Relaxed crystal structures

BPS4 (P-42c), relaxed in rev-vdW-DF2:
{"group": "P-42c", "cell": {"a": 5.306, "c": 8.965}, "sites": [["B", "2a", 0, 0, 0.25], ["P", "2b", 0.5, 0, 0.25], ["S", "8n", 0.2335, 0.2048, 0.3662]]}

PtP2S6 (C2/m), relaxed in rev-vdW-DF2:
{"group": "C2/m", "cell": {"a": 5.756, "b": 10.398, "c": 8.863, "beta": 125.56}, "sites": [["Pt", "2a", 0, 0, 0], ["P", "4i", -0.0476, 0, 0.3191], ["S", "8j", -0.0667, 0.1522, 0.169], ["S", "4i", 0.3313, 0, 0.6014]]}

AgPS4 (P-1), relaxed in rev-vdW-DF2:
{"group": "P-1", "cell": {"a": 5.768, "b": 6.95, "c": 7.82, "alpha": 80.63, "beta": 92.91, "gamma": 81.32}, "sites": [["Ag", "1a", 0, 0, 0], ["Ag", "1h", 0.5, 0.5, 0.5], ["P", "2i", 0.2073, 0.7351, 0.7407], ["S", "2i", 0.105, 0.2577, 0.1448], ["S", "2i", 0.1738, 0.7626, 0.4745], ["S", "2i", 0.3321, 0.9667, 0.8292], ["S", "2i", 0.4329, 0.4685, 0.802]]}

Au2AlP3S12 (P-42m), relaxed in rev-vdW-DF2:
{"group": "P-42m", "cell": {"a": 5.202, "c": 18.094}, "sites": [["Al", "1a", 0, 0, 0], ["Au", "2g", 0, 0, 0.3282], ["P", "2g", 0, 0, 0.1572], ["P", "1c", 0, 0, 0.5], ["S", "4n", 0.2219, 0.2219, 0.0865], ["S", "4n", 0.2145, 0.2145, 0.7693], ["S", "4n", 0.2134, 0.2134, 0.5738]]}

AuPSe4 (P-1), relaxed in rev-vdW-DF2:
{"group": "P-1", "cell": {"a": 5.948, "b": 7.311, "c": 8.081, "alpha": 81.84, "beta": 97.2, "gamma": 80.63}, "sites": [["Au", "1a", 0, 0, 0], ["Au", "1h", 0.5, 0.5, 0.5], ["P", "2i", 0.1928, 0.7203, 0.739], ["Se", "2i", 0.1313, 0.2548, 0.1456], ["Se", "2i", 0.1449, 0.7494, 0.4581], ["Se", "2i", 0.336, 0.9575, 0.8412], ["Se", "2i", 0.4342, 0.4412, 0.8023]]}
